Relaxed structures: P4/mmm Sr2Nb5O9(001) on Fm-3m Ir(100)

2 cells of Sr2Nb5O9(001) on 5 of Ir(100), with [1-10] along [01-3]; the film is strained by +3.5% and +3.5% in the plane and −1.8% along its normal. The learned potential PET-MAD placed the film on the substrate, for up to three pairs of terminations. DFT then relaxed up to 6 Å on each side of the interface, with the rest of the substrate held and the rest of the film rigid, and the same atoms of each slab alone.

The interface (35 Ir, 10 Nb, 18 O and 4 Sr atoms), relaxed in r2SCAN+rVV10:
67
Lattice="2.71 5.4201 0 -5.4201 2.71 0 0 0 38.4" pbc="T T F"
Ir -2.705 2.704 7.09
Ir 0.005 2.704 7.09
Ir -2.705 5.414 7.09
Ir 0.005 5.414 7.09
Ir -2.705 8.124 7.09
Ir -1.352 1.351 8.915
Ir -4.062 4.062 8.915
Ir -1.352 4.062 8.915
Ir 1.358 4.062 8.915
Ir -1.352 6.772 8.915
Ir -2.709 2.709 10.842
Ir 0.001 2.709 10.842
Ir -2.709 5.419 10.842
Ir 0.001 5.419 10.842
Ir -2.709 8.129 10.842
Ir -1.355 1.355 12.774
Ir -4.065 4.065 12.774
Ir -1.355 4.065 12.774
Ir 1.355 4.065 12.774
Ir -1.355 6.775 12.774
Ir -2.705 2.712 14.695
Ir -0.003 2.697 14.69
Ir -2.707 5.427 14.69
Ir -0.003 5.412 14.693
Ir -2.71 8.127 14.681
Ir -1.343 1.33 16.598
Ir 1.331 4.038 16.621
Ir -4.043 4.076 16.622
Ir -1.352 4.06 16.607
Ir -1.368 6.795 16.598
Ir -2.713 2.716 18.474
Ir 0.02 2.699 18.544
Ir -2.707 5.414 18.507
Ir -0.002 5.405 18.465
Ir 2.699 5.412 18.521
Nb -3.994 3.706 20.422
Nb 1.223 4.378 20.411
O 1.052 2.676 21.633
O -2.492 7.827 21.593
O -2.492 3.342 21.748
O 0.18 5.403 21.762
O -0.892 1.516 23.505
Nb 1.096 2.278 23.546
Nb -1.713 3.474 23.453
O -2.246 5.585 23.509
Nb -0.198 6.115 23.475
Nb -2.836 7.635 23.511
Nb -3.615 2.869 25.412
Nb 0.457 4.222 25.415
O -1.567 3.552 25.597
O -0.218 6.269 25.603
O -2.943 7.613 25.643
O -4.271 4.898 25.663
Sr -0.845 1.531 27.24
Sr -2.2 5.596 27.24
O -3.662 2.85 27.518
O 0.403 4.206 27.518
Nb -3.463 2.946 29.436
O -1.553 3.587 29.413
Nb 0.602 4.301 29.436
O -4.107 4.973 29.445
O -0.042 6.328 29.445
O -2.908 7.652 29.413
Sr -0.602 1.65 30.944
Sr -1.957 5.715 30.944
O -3.833 2.785 31.316
O 0.232 4.14 31.316

The strained slab of P4/mmm Sr2Nb5O9(001) alone (10 Nb, 18 O and 4 Sr atoms), relaxed in r2SCAN+rVV10:
32
Lattice="2.71 5.4201 0 -5.4201 2.71 0 0 0 23.04" pbc="T T F"
O -1.571 3.496 6.601
O -4.279 4.853 6.602
O -0.212 6.207 6.602
O -2.926 7.563 6.601
Nb -3.603 2.824 6.711
Nb 0.462 4.179 6.712
Nb -1.565 3.5 8.62
Nb -4.276 4.847 8.621
Nb -0.212 6.206 8.621
Nb -2.916 7.566 8.619
O -0.89 1.465 8.7
O -2.245 5.53 8.701
Nb -3.61 2.817 10.584
Nb 0.455 4.172 10.584
O -1.576 3.494 10.78
O -4.275 4.854 10.779
O -0.209 6.209 10.779
O -2.932 7.559 10.779
Sr -0.842 1.483 12.373
Sr -2.197 5.548 12.373
O -3.66 2.802 12.651
O 0.405 4.157 12.651
O -1.551 3.539 14.547
O -2.906 7.604 14.547
Nb -3.461 2.898 14.569
Nb 0.604 4.253 14.569
O -4.105 4.925 14.578
O -0.04 6.28 14.578
Sr -0.6 1.602 16.077
Sr -1.955 5.667 16.077
O -3.831 2.737 16.449
O 0.234 4.092 16.449

The interface (35 Ir, 10 Nb, 18 O and 4 Sr atoms), relaxed in r2SCAN+rVV10:
67
Lattice="2.71 5.4201 0 -5.4201 2.71 0 0 0 38.4" pbc="T T F"
Ir -2.705 2.704 7.065
Ir 0.005 2.704 7.065
Ir -2.705 5.414 7.065
Ir 0.005 5.414 7.065
Ir -2.705 8.124 7.065
Ir -1.352 1.351 8.889
Ir -4.062 4.062 8.889
Ir -1.352 4.062 8.889
Ir 1.358 4.062 8.889
Ir -1.352 6.772 8.889
Ir -2.709 2.709 10.817
Ir 0.001 2.709 10.817
Ir -2.709 5.419 10.817
Ir 0.001 5.419 10.817
Ir -2.709 8.129 10.817
Ir -1.355 1.355 12.749
Ir -4.065 4.065 12.749
Ir -1.355 4.065 12.749
Ir 1.355 4.065 12.749
Ir -1.355 6.775 12.749
Ir -0.001 0.001 14.665
Ir -2.711 2.709 14.663
Ir -0.001 2.71 14.666
Ir -2.71 5.421 14.662
Ir 0 5.42 14.664
Ir -1.352 1.363 16.601
Ir -4.058 4.063 16.607
Ir -1.364 4.071 16.608
Ir 1.349 4.061 16.594
Ir -1.354 6.773 16.603
Ir -0.003 0.001 18.404
Ir -2.718 2.717 18.444
Ir 0.001 2.714 18.421
Ir -2.708 5.421 18.439
Ir 0.005 5.418 18.413
Sr -4.695 3.605 21.285
Sr -0.874 4.459 21.276
O -1.42 2.035 21.69
O -3.076 5.496 21.67
O 2.083 5.298 23.313
O -0.883 6.15 23.314
Nb -2.087 1.862 23.395
Nb -3.331 6.125 23.389
O 0.262 3.085 23.573
O -2.917 3.525 23.575
O -1.577 1.678 25.257
O -2.886 5.838 25.256
Sr -4.632 3.293 25.474
Sr -0.587 4.596 25.474
O 0.274 2.501 27.149
O -2.435 3.857 27.149
O 1.63 5.212 27.149
O -1.081 6.566 27.149
Nb -1.756 1.825 27.335
Nb -3.111 5.89 27.335
O -4.469 3.18 29.21
O -0.404 4.535 29.21
Nb 0.273 2.503 29.307
Nb -2.43 3.849 29.306
Nb 1.635 5.205 29.306
Nb -1.082 6.568 29.307
Nb -1.751 1.834 31.206
Nb -3.106 5.899 31.206
O 0.269 2.502 31.334
O -2.436 3.858 31.337
O 1.629 5.213 31.337
O -1.086 6.567 31.334

The strained slab of P4/mmm Sr2Nb5O9(001) alone (10 Nb, 18 O and 4 Sr atoms), relaxed in r2SCAN+rVV10:
32
Lattice="2.71 5.4201 0 -5.4201 2.71 0 0 0 23.04" pbc="T T F"
O -1.624 1.412 6.597
O -3.26 6.319 6.597
Sr -4.738 3.101 6.976
Sr -0.146 4.632 6.976
O -2.442 3.865 8.194
O 0.267 2.512 8.445
O -1.087 6.577 8.446
Nb -1.783 1.89 8.452
Nb -3.1 5.841 8.451
O 1.623 5.22 8.75
O -1.809 1.972 10.369
O -3.073 5.76 10.369
Sr -4.496 3.162 10.683
Sr -0.369 4.537 10.684
O 0.273 2.499 12.258
O -2.436 3.855 12.258
O 1.629 5.21 12.258
O -1.082 6.564 12.258
Nb -1.757 1.824 12.444
Nb -3.112 5.889 12.444
O -4.47 3.178 14.319
O -0.405 4.534 14.319
Nb 0.272 2.502 14.416
Nb -2.431 3.848 14.415
Nb 1.634 5.203 14.415
Nb -1.083 6.567 14.416
Nb -1.752 1.833 16.315
Nb -3.107 5.897 16.315
O 0.268 2.5 16.444
O -2.437 3.857 16.446
O 1.628 5.212 16.446
O -1.087 6.565 16.444
